Relaxed structures from a DFT study of aniline adsorbed on hydroxylated bixbyite In2O3(111), with 3.4 bridging OH per nm²

They can include metastable forms and reference structures, such as a clean host or a free molecule. Learned potentials proposed many of the starting structures, and made any amorphous part.

A slab (C6H19In48NO78), relaxed in r2SCAN+rVV10 with the first 49 atoms held:
152
Lattice="14.3236 0 0 -7.1618 12.4046 0 0 0 32" pbc="T T F"
H 4.276 0.312 5.001
H 11.913 3.546 5
H 5.291 8.563 5
H 0.086 6.326 5.257
H -1.729 9.163 5.256
H 1.632 9.319 5.257
O 4.125 0.157 5.938
O 12.12 3.493 5.937
O 5.232 8.755 5.94
O -0.043 6.332 6.211
O 1.694 9.202 6.211
O -1.659 9.272 6.21
O 3.449 5.996 6.622
O -3.696 6.417 6.621
O 0.241 12.394 6.621
O 8.838 3.029 6.812
O 5.363 3.233 6.812
O 7.277 6.14 6.812
O 10.528 0.131 6.859
O 2.008 3.218 6.858
O 8.942 9.053 6.859
In -1.904 5.331 7.169
In 3.492 8.091 7.17
In -1.595 11.385 7.169
In 3.666 1.933 7.328
In 7.031 1.986 7.265
In 10.812 2.209 7.328
In 9.084 5.096 7.264
In 5.364 5.319 7.264
In 7 8.26 7.328
In -0.003 8.269 7.389
In 1.7 5.216 7.525
In -3.497 8.32 7.525
In 1.79 11.269 7.525
In 0.347 2.245 7.673
In -5.394 10.978 7.673
In 5.04 11.583 7.672
O 1.87 0.644 7.817
O 12.826 1.298 7.816
O 6.782 10.46 7.818
O -0.257 4.351 8.133
O 3.517 10.007 8.134
O -3.268 10.448 8.133
O 5.279 0.783 8.196
O 11.002 4.181 8.196
O 5.197 7.437 8.195
O -1.653 7.294 8.305
O 1.667 7.327 8.305
O -0.021 10.185 8.306
O 7.311 2.245 9.326
O 5.451 4.936 9.32
O 8.708 5.208 9.32
O 10.553 1.844 9.521
O 3.479 2.338 9.524
O 7.445 8.22 9.521
O 1.934 4.882 9.694
O -3.905 8.288 9.69
O 1.962 11.643 9.687
O 0.294 2.027 9.853
O -5.556 11.136 9.852
O 5.258 11.647 9.851
In 2.056 0.869 10.165
In 5.415 1.275 10.205
In 12.539 1.346 10.161
In 10.501 4.048 10.2
In 5.569 7.075 10.198
In 6.886 10.188 10.168
In -0.002 4.149 10.329
In -3.572 10.33 10.325
In 3.568 10.333 10.323
In 8.759 1.198 10.446
In 7.158 4.132 10.362
In 3.817 4.214 10.448
In 8.9 6.987 10.442
In 1.782 6.925 10.464
In -2.062 7.397 10.462
In 0.272 10.486 10.459
O -0.306 6.253 10.794
O 1.889 9.028 10.784
O -1.595 9.533 10.796
O -1.931 3.384 10.937
O 5.193 9.041 10.951
O -3.268 12.381 10.95
O 6.875 0.045 11.129
O 10.822 5.934 11.106
O 3.781 6.413 11.106
O 5.597 3.035 11.372
O 8.887 3.337 11.372
O 6.984 6.028 11.371
O 12.649 0.943 12.31
O 1.653 0.979 12.312
O 7.184 10.484 12.313
O 9.138 0.851 12.436
O 8.999 7.492 12.44
O 0.252 3.963 12.535
O 3.317 4.064 12.452
O -3.866 10.191 12.517
O 3.596 10.652 12.515
O 1.539 6.946 12.749
O -1.913 7.625 12.803
O 0.392 10.22 12.826
In -0.379 6.062 12.996
In 2.102 9.052 12.98
In -1.734 9.688 12.99
In -1.718 3.052 13.096
In 5.362 9.416 13.112
In -3.669 12.34 13.111
In 0 0.001 13.212
In 7.345 0.011 13.322
In 3.525 6.049 13.28
In 10.602 6.331 13.293
In 8.963 2.954 13.44
In 5.24 3.15 13.439
In 7.26 6.29 13.44
In 10.836 0.181 13.451
In 1.891 2.922 13.452
In 8.749 9.294 13.459
O -2.11 5.024 13.729
O 3.808 8.124 13.781
O -1.775 11.635 13.768
O 7.058 2.119 13.898
O 8.917 5.047 13.895
O 5.46 5.219 13.896
O 3.675 1.84 14.05
O 10.881 2.262 14.049
O 6.908 8.299 14.048
O 0.041 1.931 14.414
O -5.499 11.408 14.407
O 5.472 11.462 14.403
O 2.314 4.723 14.831
O -4.215 8.065 14.765
O 1.955 12.057 14.753
N 0.005 6.225 15.288
H -0.08 1.911 15.369
H 0.88 5.684 15.388
H 5.537 11.345 15.357
H -5.43 11.521 15.36
H 2.904 4.461 15.548
H 9.063 0.151 15.574
H -0.817 5.714 15.594
H 9.694 7.771 15.582
C 0.055 7.561 15.734
H -2.089 7.814 15.707
H 2.208 7.633 15.811
C 1.285 8.188 15.939
C -1.129 8.283 15.895
C 1.321 9.525 16.324
C -1.077 9.618 16.282
H -2.001 10.173 16.395
H 2.279 10.007 16.47
C 0.144 10.243 16.499
H 0.174 11.286 16.787

A slab (C6H19In48NO78), relaxed in r2SCAN+rVV10 with the first 49 atoms held:
152
Lattice="14.3236 0 0 -7.1618 12.4046 0 0 0 32" pbc="T T F"
H 4.276 0.312 5.001
H 11.913 3.546 5
H 5.291 8.563 5
H 0.086 6.326 5.257
H -1.729 9.163 5.256
H 1.632 9.319 5.257
O 4.125 0.157 5.938
O 12.12 3.493 5.937
O 5.232 8.755 5.94
O -0.043 6.332 6.211
O 1.694 9.202 6.211
O -1.659 9.272 6.21
O 3.449 5.996 6.622
O -3.696 6.417 6.621
O 0.241 12.394 6.621
O 8.838 3.029 6.812
O 5.363 3.233 6.812
O 7.277 6.14 6.812
O 10.528 0.131 6.859
O 2.008 3.218 6.858
O 8.942 9.053 6.859
In -1.904 5.331 7.169
In 3.492 8.091 7.17
In -1.595 11.385 7.169
In 3.666 1.933 7.328
In 7.031 1.986 7.265
In 10.812 2.209 7.328
In 9.084 5.096 7.264
In 5.364 5.319 7.264
In 7 8.26 7.328
In -0.003 8.269 7.389
In 1.7 5.216 7.525
In -3.497 8.32 7.525
In 1.79 11.269 7.525
In 0.347 2.245 7.673
In -5.394 10.978 7.673
In 5.04 11.583 7.672
O 1.87 0.644 7.817
O 12.826 1.298 7.816
O 6.782 10.46 7.818
O -0.257 4.351 8.133
O 3.517 10.007 8.134
O -3.268 10.448 8.133
O 5.279 0.783 8.196
O 11.002 4.181 8.196
O 5.197 7.437 8.195
O -1.653 7.294 8.305
O 1.667 7.327 8.305
O -0.021 10.185 8.306
O 7.333 2.223 9.335
O 5.459 4.937 9.321
O 8.723 5.184 9.335
O 3.48 2.35 9.517
O 7.449 8.207 9.523
O 10.546 1.832 9.559
O 1.941 4.885 9.685
O -3.911 8.267 9.683
O 1.96 11.65 9.713
O 0.297 2.031 9.843
O -5.559 11.14 9.837
O 5.26 11.65 9.851
In 2.056 0.874 10.151
In 5.405 1.294 10.193
In 12.55 1.351 10.161
In 10.498 4.027 10.209
In 5.572 7.075 10.205
In 6.89 10.182 10.166
In 0.004 4.155 10.311
In -3.585 10.327 10.306
In 3.576 10.337 10.33
In 7.161 4.112 10.36
In 3.821 4.223 10.449
In 1.79 6.929 10.45
In 8.766 1.179 10.544
In 8.903 6.971 10.455
In -2.067 7.388 10.453
In 0.271 10.482 10.459
O -0.295 6.263 10.776
O 1.9 9.024 10.773
O -1.608 9.536 10.758
O -1.919 3.396 10.933
O -3.271 12.386 10.932
O 5.197 9.045 10.956
O 6.869 0.072 11.121
O 10.838 5.907 11.131
O 3.775 6.418 11.109
O 5.597 3.037 11.378
O 8.882 3.269 11.393
O 6.995 6.012 11.37
O 1.645 1.001 12.293
O 12.693 0.961 12.305
O 7.222 10.475 12.285
O 0.276 3.984 12.495
O 3.323 4.077 12.45
O 9.026 7.468 12.451
O -3.889 10.176 12.466
O 3.583 10.671 12.524
O 9.086 0.761 12.64
O 1.511 6.972 12.768
O -1.894 7.633 12.775
O 0.357 10.239 12.754
In -1.775 9.69 12.941
In -0.344 6.085 12.966
In 2.095 9.076 12.96
In -1.662 3.113 13.09
In 5.381 9.42 13.128
In -3.729 12.354 13.083
In -7.131 12.392 13.212
In 7.177 0.048 13.28
In 3.516 6.059 13.299
In 10.649 6.342 13.323
In 10.962 0.215 13.436
In 5.207 3.183 13.445
In 7.278 6.284 13.441
In 8.753 9.284 13.443
In 1.889 2.953 13.468
In 8.946 2.965 13.475
O 3.811 8.128 13.741
O -1.877 11.628 13.734
O -1.98 5.104 13.806
O 7.019 2.151 13.919
O 10.91 2.37 13.942
O 8.949 5.054 13.906
O 5.465 5.24 13.896
O 3.661 1.849 14.047
O 6.93 8.284 14.037
O 5.643 11.332 14.342
O 0.046 1.951 14.399
O -5.448 11.415 14.381
O 2.204 4.8 14.723
O -4.145 8.105 14.739
H 5.289 11.431 15.237
H -5.41 11.538 15.335
H -0.079 1.959 15.354
N 0.609 11.764 15.499
O 3.288 12.303 15.47
H 2.534 4.678 15.619
H -4.505 7.845 15.593
H 1.606 12.067 15.623
C 1.578 9.55 15.715
H 2.566 9.999 15.673
C 0.45 10.381 15.73
H 10.597 0.775 15.846
H 2.314 7.546 15.81
C 1.428 8.167 15.826
C 0.164 7.595 15.933
C -0.815 9.809 15.892
H -1.688 10.451 15.917
H 0.057 6.518 16.011
C -0.953 8.426 15.98
H -0.044 12.336 16.022
H -1.948 8.004 16.057

A slab (C6H19In48NO78), relaxed in r2SCAN+rVV10 with the first 49 atoms held:
152
Lattice="14.3236 0 0 -7.1618 12.4046 0 0 0 32" pbc="T T F"
H 4.276 0.312 5.001
H 11.913 3.546 5
H 5.291 8.563 5
H 0.086 6.326 5.257
H -1.729 9.163 5.256
H 1.632 9.319 5.257
O 4.125 0.157 5.938
O 12.12 3.493 5.937
O 5.232 8.755 5.94
O -0.043 6.332 6.211
O 1.694 9.202 6.211
O -1.659 9.272 6.21
O 3.449 5.996 6.622
O -3.696 6.417 6.621
O 0.241 12.394 6.621
O 8.838 3.029 6.812
O 5.363 3.233 6.812
O 7.277 6.14 6.812
O 10.528 0.131 6.859
O 2.008 3.218 6.858
O 8.942 9.053 6.859
In -1.904 5.331 7.169
In 3.492 8.091 7.17
In -1.595 11.385 7.169
In 3.666 1.933 7.328
In 7.031 1.986 7.265
In 10.812 2.209 7.328
In 9.084 5.096 7.264
In 5.364 5.319 7.264
In 7 8.26 7.328
In -0.003 8.269 7.389
In 1.7 5.216 7.525
In -3.497 8.32 7.525
In 1.79 11.269 7.525
In 0.347 2.245 7.673
In -5.394 10.978 7.673
In 5.04 11.583 7.672
O 1.87 0.644 7.817
O 12.826 1.298 7.816
O 6.782 10.46 7.818
O -0.257 4.351 8.133
O 3.517 10.007 8.134
O -3.268 10.448 8.133
O 5.279 0.783 8.196
O 11.002 4.181 8.196
O 5.197 7.437 8.195
O -1.653 7.294 8.305
O 1.667 7.327 8.305
O -0.021 10.185 8.306
O 7.314 2.257 9.321
O 5.443 4.948 9.329
O 8.709 5.211 9.32
O 10.553 1.843 9.521
O 3.478 2.342 9.524
O 7.444 8.221 9.522
O 1.94 4.881 9.691
O -3.905 8.286 9.694
O 1.965 11.643 9.69
O 0.29 2.022 9.849
O -5.555 11.133 9.852
O 5.258 11.647 9.851
In 2.055 0.87 10.163
In 5.412 1.288 10.202
In 12.537 1.345 10.168
In 10.498 4.042 10.198
In 5.554 7.074 10.205
In 6.885 10.187 10.165
In 0 4.14 10.318
In -3.57 10.33 10.328
In 3.569 10.333 10.322
In 8.758 1.202 10.445
In 7.155 4.138 10.364
In 8.898 6.989 10.448
In 3.817 4.216 10.46
In 1.782 6.925 10.457
In -2.061 7.397 10.46
In 0.272 10.492 10.46
O -0.291 6.251 10.772
O 1.89 9.02 10.789
O -1.595 9.539 10.791
O -1.935 3.385 10.949
O -3.268 12.381 10.937
O 5.191 9.041 10.951
O 6.885 0.064 11.108
O 10.823 5.921 11.108
O 3.758 6.427 11.136
O 5.605 3.038 11.378
O 8.885 3.34 11.373
O 6.996 6.043 11.366
O 12.644 0.941 12.314
O 1.649 0.98 12.308
O 7.18 10.485 12.31
O 9.144 0.864 12.445
O 0.258 3.955 12.506
O 3.337 4.064 12.455
O 9.025 7.5 12.454
O -3.856 10.202 12.534
O 3.596 10.659 12.512
O -1.917 7.596 12.746
O 1.477 6.971 12.829
O 0.396 10.249 12.802
In -0.379 6.052 12.954
In 2.095 9.067 12.978
In -1.722 9.697 12.991
In -1.694 3.052 13.11
In 5.358 9.413 13.112
In -3.663 12.365 13.095
In -0.001 0.002 13.209
In 7.335 0.058 13.295
In 3.504 6.045 13.332
In 10.639 6.326 13.282
In 8.972 2.972 13.442
In 7.274 6.294 13.435
In 10.831 0.18 13.46
In 1.898 2.938 13.464
In 5.231 3.171 13.454
In 8.746 9.307 13.451
O -1.761 11.709 13.736
O -2.023 5.045 13.787
O 3.794 8.134 13.776
O 7.069 2.157 13.899
O 8.956 5.067 13.896
O 5.48 5.241 13.875
O 3.672 1.845 14.04
O 10.89 2.272 14.05
O 6.918 8.305 14.049
O 0.029 1.94 14.407
O -5.513 11.403 14.411
O 5.465 11.466 14.406
O 2.363 4.701 14.724
O -4.218 8.046 14.831
O 1.923 12.002 14.762
N -1.74 9.27 15.288
H -0.101 1.927 15.362
H 1.789 5.106 15.378
H -2.66 8.808 15.387
H 5.53 11.348 15.359
H -5.464 11.521 15.366
H 9.036 0.09 15.588
H 9.584 7.672 15.551
H -1.752 10.244 15.574
H 0.728 10.206 15.645
C -0.64 8.537 15.776
C 0.607 9.158 15.906
H -1.735 6.692 15.968
C -0.775 7.183 16.081
C 1.697 8.433 16.371
H 2.661 8.919 16.456
C 0.321 6.476 16.567
C 1.559 7.092 16.718
H 0.188 5.435 16.845
H 2.41 6.537 17.093

A slab (C6H19In48NO78), relaxed in r2SCAN+rVV10 with the first 49 atoms held:
152
Lattice="14.3236 0 0 -7.1618 12.4046 0 0 0 32" pbc="T T F"
H 4.276 0.312 5.001
H 11.913 3.546 5
H 5.291 8.563 5
H 0.086 6.326 5.257
H -1.729 9.163 5.256
H 1.632 9.319 5.257
O 4.125 0.157 5.938
O 12.12 3.493 5.937
O 5.232 8.755 5.94
O -0.043 6.332 6.211
O 1.694 9.202 6.211
O -1.659 9.272 6.21
O 3.449 5.996 6.622
O -3.696 6.417 6.621
O 0.241 12.394 6.621
O 8.838 3.029 6.812
O 5.363 3.233 6.812
O 7.277 6.14 6.812
O 10.528 0.131 6.859
O 2.008 3.218 6.858
O 8.942 9.053 6.859
In -1.904 5.331 7.169
In 3.492 8.091 7.17
In -1.595 11.385 7.169
In 3.666 1.933 7.328
In 7.031 1.986 7.265
In 10.812 2.209 7.328
In 9.084 5.096 7.264
In 5.364 5.319 7.264
In 7 8.26 7.328
In -0.003 8.269 7.389
In 1.7 5.216 7.525
In -3.497 8.32 7.525
In 1.79 11.269 7.525
In 0.347 2.245 7.673
In -5.394 10.978 7.673
In 5.04 11.583 7.672
O 1.87 0.644 7.817
O 12.826 1.298 7.816
O 6.782 10.46 7.818
O -0.257 4.351 8.133
O 3.517 10.007 8.134
O -3.268 10.448 8.133
O 5.279 0.783 8.196
O 11.002 4.181 8.196
O 5.197 7.437 8.195
O -1.653 7.294 8.305
O 1.667 7.327 8.305
O -0.021 10.185 8.306
O 7.314 2.244 9.323
O 5.45 4.937 9.32
O 8.71 5.207 9.32
O 10.556 1.842 9.52
O 3.479 2.336 9.522
O 7.443 8.22 9.521
O 1.934 4.879 9.688
O -3.902 8.287 9.691
O 1.961 11.64 9.691
O 0.293 2.026 9.852
O -5.556 11.134 9.853
O 5.254 11.644 9.853
In 2.054 0.868 10.167
In 5.41 1.28 10.202
In 12.541 1.345 10.164
In 10.504 4.046 10.2
In 5.561 7.073 10.201
In 6.884 10.187 10.169
In -0.003 4.149 10.329
In -3.57 10.328 10.327
In 3.564 10.328 10.328
In 8.763 1.198 10.443
In 7.158 4.132 10.359
In 3.816 4.214 10.442
In 8.899 6.987 10.44
In 1.777 6.92 10.461
In -2.059 7.395 10.462
In 0.271 10.485 10.458
O -0.304 6.25 10.794
O 1.881 9.022 10.796
O -1.592 9.542 10.802
O -1.931 3.382 10.946
O 5.188 9.04 10.951
O -3.267 12.38 10.952
O 6.873 0.05 11.121
O 10.822 5.927 11.109
O 3.77 6.413 11.114
O 5.609 3.03 11.372
O 8.887 3.328 11.365
O 6.984 6.027 11.367
O 12.65 0.94 12.311
O 1.649 0.975 12.313
O 7.18 10.48 12.314
O 9.142 0.839 12.439
O 3.327 4.047 12.436
O 9.002 7.493 12.435
O 0.261 3.965 12.525
O -3.861 10.189 12.523
O 3.585 10.643 12.527
O 1.513 6.935 12.763
O -1.915 7.622 12.762
O 0.398 10.246 12.835
In -0.368 6.067 13.007
In 2.089 9.038 12.993
In -1.733 9.679 13.002
In -1.696 3.061 13.107
In 5.353 9.404 13.114
In -3.677 12.335 13.109
In 7.16 12.401 13.216
In 7.335 0.031 13.287
In 3.514 6.024 13.298
In 10.618 6.341 13.291
In 10.852 0.179 13.444
In 8.968 2.964 13.431
In 5.235 3.149 13.438
In 7.266 6.288 13.435
In 1.896 2.924 13.458
In 8.742 9.292 13.457
O -2.053 5.05 13.75
O 3.798 8.106 13.771
O -1.779 11.637 13.788
O 7.066 2.118 13.897
O 8.937 5.052 13.884
O 5.471 5.213 13.888
O 3.683 1.827 14.044
O 10.886 2.273 14.034
O 6.903 8.293 14.043
O 0.03 1.931 14.407
O -5.502 11.404 14.408
O 5.47 11.457 14.402
O 2.293 4.707 14.754
O -4.228 8.064 14.751
O 2.002 12.156 14.858
H -0.101 1.933 15.361
H 5.516 11.349 15.358
H -5.441 11.516 15.362
H 9.174 0.512 15.454
H 2.731 4.52 15.59
H 9.713 7.775 15.586
H 0.09 5.699 15.743
H -2.121 6.848 15.732
C 0.022 6.781 15.747
H 2.155 7.069 15.803
C -1.21 7.43 15.783
C 1.188 7.554 15.828
C -1.294 8.814 15.873
C 1.126 8.931 15.937
H -2.269 9.287 15.936
H -1.03 11.381 15.88
H 2.034 9.517 16.042
C -0.126 9.588 15.999
H 0.668 11.424 15.973
N -0.188 10.929 16.218
